Relaxed surfaces of BaSnGe (Pnma)

Miller indices refer to the conventional cell with roughly a = 9.4 Å, b = 7.1 Å, c = 12.2 Å. A slab's termination, or an adsorbate's site, needn't be the most stable one. Unless it was free, the lattice is the bulk crystal's, which may come from another functional.

A (210) slab (24 Ba, 24 Ge and 24 Sn atoms), relaxed in r2SCAN:
72
Lattice="12.1813 0 0 0 17.003 0 0 0 27.9011" pbc="T T F"
Ge 3.768 7.364 8.034
Ge 2.323 15.866 8.034
Sn 6.265 8.298 8.246
Sn 12.007 16.799 8.246
Ba 3.9 4.113 9.007
Ba 2.19 12.615 9.007
Ge 2.086 1.076 9.299
Ge 4.004 9.578 9.299
Sn 7.574 3.231 9.379
Sn 10.698 11.732 9.379
Ba 1.14 7.718 9.976
Ba 4.951 16.219 9.976
Ba 11.147 2.459 10.461
Ba 7.125 10.961 10.461
Sn 4.797 7.303 10.629
Sn 1.294 15.805 10.629
Ge 8.009 0.982 10.853
Ge 10.263 9.484 10.853
Ba 8.219 6.561 11.088
Ba 10.053 15.062 11.088
Sn 5.721 2.342 11.49
Sn 0.369 10.843 11.49
Ge 1.88 4.726 11.71
Ge 4.211 13.227 11.71
Ge 8.167 3.233 12.121
Ge 10.105 11.734 12.121
Sn 11.504 5.629 12.27
Sn 6.768 14.13 12.27
Ba 2.538 1.288 12.868
Ba 3.553 9.79 12.868
Ge 1.656 6.814 13.22
Ge 4.435 15.315 13.22
Sn 11.194 0.833 13.626
Sn 7.077 9.335 13.626
Ba 4.807 5.011 13.768
Ba 1.283 13.512 13.768
Ba 7.374 0.202 14.133
Ba 10.898 8.703 14.133
Sn 0.987 4.379 14.275
Sn 5.104 12.881 14.275
Ge 7.746 6.9 14.681
Ge 10.525 15.402 14.681
Ba 9.644 3.924 15.033
Ba 8.628 12.426 15.033
Sn 5.414 8.085 15.631
Sn 0.677 16.587 15.631
Ge 4.015 1.98 15.78
Ge 2.076 10.481 15.78
Ge 10.302 0.487 16.191
Ge 7.97 8.988 16.191
Sn 6.46 2.871 16.411
Sn 11.812 11.372 16.411
Ba 2.129 7.153 16.813
Ba 3.962 15.655 16.813
Ge 4.172 4.23 17.048
Ge 1.919 12.732 17.048
Sn 10.888 6.411 17.272
Sn 7.384 14.912 17.272
Ba 1.035 2.753 17.44
Ba 5.056 11.255 17.44
Ba 7.231 5.996 17.925
Ba 11.041 14.498 17.925
Sn 4.607 1.982 18.522
Sn 1.483 10.483 18.522
Ge 10.095 4.136 18.602
Ge 8.177 12.638 18.602
Ba 8.281 1.099 18.894
Ba 9.991 9.601 18.894
Sn 0.174 5.416 19.655
Sn 5.916 13.918 19.655
Ge 9.859 6.35 19.867
Ge 8.413 14.851 19.867

A (001) slab (8 Ba, 8 Ge and 8 Sn atoms), relaxed in r2SCAN:
24
Lattice="7.0795 0 0 0 9.4142 0 0 0 26.696" pbc="T T F"
Ba 5.31 8.937 8.101
Ge 0.493 6.474 8.426
Ge 3.047 6.474 8.426
Sn 1.77 8.868 8.89
Ba 1.77 3.465 9.418
Sn 5.31 2.835 9.649
Sn 1.77 6.724 10.851
Sn 5.31 0.552 11.511
Ba 5.31 6.105 11.476
Ge 4.029 2.904 12.095
Ge 6.59 2.904 12.095
Ba 1.77 0.243 12.718
Ba 1.77 4.95 13.978
Ge 4.029 7.611 14.601
Ge 6.59 7.611 14.601
Ba 5.31 1.398 15.22
Sn 5.31 5.259 15.185
Sn 1.77 2.017 15.845
Sn 5.31 7.542 17.047
Ba 1.77 8.172 17.278
Sn 1.77 4.161 17.806
Ge 0.493 1.767 18.27
Ge 3.047 1.767 18.27
Ba 5.31 4.23 18.595

A (010) slab (16 Ba, 16 Ge and 16 Sn atoms), relaxed in r2SCAN:
48
Lattice="9.4142 0 0 0 12.1813 0 0 0 28.9951" pbc="T T F"
Ge 1.603 1.943 7.977
Ge 6.31 4.147 7.977
Sn 3.999 1.089 8.925
Sn 8.706 5.001 8.925
Sn 6.282 6.674 8.983
Sn 1.575 11.598 8.983
Ba 7.918 1.452 9.183
Ba 3.211 4.638 9.183
Ba 9.388 8.452 9.514
Ba 4.681 9.82 9.514
Ge 1.826 1.644 10.586
Ge 6.533 4.446 10.586
Ge 2.735 7.936 11.42
Ge 7.442 10.336 11.42
Ba 4.538 2.404 12.595
Ba 9.245 3.687 12.595
Sn 7.575 0.534 12.716
Sn 2.868 5.557 12.716
Ba 6.11 7.186 12.731
Ba 1.403 11.086 12.731
Sn 0.513 7.274 12.923
Sn 5.22 10.998 12.923
Ge 2.927 7.994 13.991
Ge 7.634 10.278 13.991
Ge 1.78 1.903 15.004
Ge 6.487 4.188 15.004
Sn 4.194 1.184 16.072
Sn 8.902 4.907 16.072
Ba 8.011 1.096 16.264
Ba 3.304 4.995 16.264
Sn 6.546 6.624 16.279
Sn 1.839 11.648 16.279
Ba 0.169 8.495 16.4
Ba 4.877 9.777 16.4
Ge 1.972 1.845 17.575
Ge 6.679 4.246 17.575
Ge 2.882 7.735 18.409
Ge 7.589 10.537 18.409
Ba 4.733 2.361 19.481
Ba 0.026 3.73 19.481
Ba 6.204 7.543 19.812
Ba 1.496 10.729 19.812
Sn 7.84 0.583 20.012
Sn 3.133 5.508 20.012
Sn 0.709 7.18 20.07
Sn 5.416 11.092 20.07
Ge 3.104 8.034 21.018
Ge 7.811 10.238 21.018

A (100) slab (16 Ba, 16 Ge and 16 Sn atoms), relaxed in r2SCAN:
48
Lattice="7.0795 0 0 0 12.1813 0 0 0 34.2873" pbc="T T F"
Sn 5.31 1.686 8.174
Ba 1.77 2.374 8.229
Sn 1.77 5.647 9.274
Ge 0.49 8.035 9.539
Ge 3.049 8.035 9.539
Ba 5.31 5.142 9.602
Sn 5.31 11.657 10.051
Ge 4.049 1.884 10.648
Ge 6.57 1.884 10.648
Ba 1.77 10.901 11.084
Sn 1.77 7.137 11.84
Ba 5.31 8.513 12.197
Ba 1.77 3.707 12.612
Sn 5.31 4.896 13.076
Ba 5.31 1.138 13.847
Sn 1.77 0.522 14.221
Ge 0.479 10.278 14.248
Ge 3.061 10.278 14.248
Ge 4.018 4.186 15.384
Ge 6.602 4.186 15.384
Sn 5.31 6.613 15.385
Ba 1.77 7.191 15.653
Sn 1.77 10.978 16.576
Ba 5.31 9.788 16.965
Ba 1.77 2.394 17.323
Sn 5.31 1.203 17.712
Ba 5.31 4.99 18.634
Sn 1.77 5.568 18.903
Ge 0.478 7.995 18.903
Ge 3.062 7.995 18.903
Ge 4.019 1.903 20.039
Ge 6.601 1.903 20.039
Sn 5.31 11.659 20.067
Ba 1.77 11.043 20.44
Sn 1.77 7.285 21.211
Ba 5.31 8.475 21.675
Ba 1.77 3.668 22.09
Sn 5.31 5.044 22.447
Ba 5.31 1.28 23.203
Ge 0.509 10.297 23.639
Ge 3.031 10.297 23.639
Sn 1.77 0.524 24.237
Ge 4.03 4.146 24.748
Ge 6.589 4.146 24.748
Ba 1.77 7.039 24.685
Sn 5.31 6.534 25.014
Ba 5.31 9.807 26.058
Sn 1.77 10.496 26.114
